Relaxed crystal structures

Sr2Cu2PdO4Cl2 (I4/mmm), relaxed in r2SCAN+rVV10:
{"group": "I4/mmm", "cell": {"a": 5.513, "c": 12.044}, "sites": [["Sr", "4e", 0, 0, 0.3536], ["Cu", "4c", 0, 0.5, 0], ["Pd", "2a", 0, 0, 0], ["O", "8h", 0.2589, 0.2589, 0], ["Cl", "4d", 0, 0.5, 0.25]]}

Cs2PbCuCl6 (I4/mmm), relaxed in r2SCAN+rVV10:
{"group": "I4/mmm", "cell": {"a": 7.395, "c": 10.313}, "sites": [["Cs", "4d", 0, 0.5, 0.25], ["Pb", "2a", 0, 0, 0], ["Cu", "2b", 0, 0, 0.5], ["Cl", "4e", 0, 0, 0.2691], ["Cl", "8h", 0.2649, 0.2649, 0]]}

K2PbCuCl6 (P21/c), relaxed in r2SCAN+rVV10:
{"group": "P2_1/n", "cell": {"a": 7.086, "b": 7.513, "c": 9.879, "beta": 91.14}, "sites": [["Cu", "2a", 0, 0, 0], ["Pb", "2d", 0, 0, 0.5], ["K", "4e", 0.5245, 0.9226, 0.249], ["Cl", "4e", 0.0959, 0.0217, 0.2216], ["Cl", "4e", 0.7132, 0.1815, 0.0439], ["Cl", "4e", 0.1785, 0.29, 0.9483]]}

Cs2CuHgCl6 (P42/mnm), relaxed in r2SCAN+rVV10:
{"group": "P4_2/mnm", "cell": {"a": 7.341, "c": 10.348}, "sites": [["Cs", "4d", 0, 0.5, 0.25], ["Cu", "2a", 0, 0, 0], ["Hg", "2b", 0, 0, 0.5], ["Cl", "4e", 0, 0, 0.2207], ["Cl", "4f", 0.2209, 0.2209, 0], ["Cl", "4g", 0.272, 0.728, 0]]}

K2CuNiCl6 (P21/c), relaxed in r2SCAN+rVV10:
{"group": "P2_1/c", "cell": {"a": 9.45, "b": 6.876, "c": 6.766, "beta": 89.54}, "sites": [["Cu", "2a", 0, 0, 0], ["Ni", "2b", 0.5, 0, 0], ["K", "4e", 0.2496, 0.5008, 0.9839], ["Cl", "4e", 0.2532, 0.046, 0.0043], ["Cl", "4e", 0.9771, 0.2124, 0.2464], ["Cl", "4e", 0.524, 0.2312, 0.2689]]}

K2CuNiCl6 (P21/c), relaxed in HSE06+D3:
{"group": "P2_1/c", "cell": {"a": 9.355, "b": 6.933, "c": 6.8, "beta": 89.61}, "sites": [["Cu", "2a", 0, 0, 0], ["Ni", "2b", 0.5, 0, 0], ["K", "4e", 0.25, 0.5029, 0.9704], ["Cl", "4e", 0.2513, 0.0616, 0.009], ["Cl", "4e", 0.9682, 0.1972, 0.2535], ["Cl", "4e", 0.5309, 0.2255, 0.2736]]}
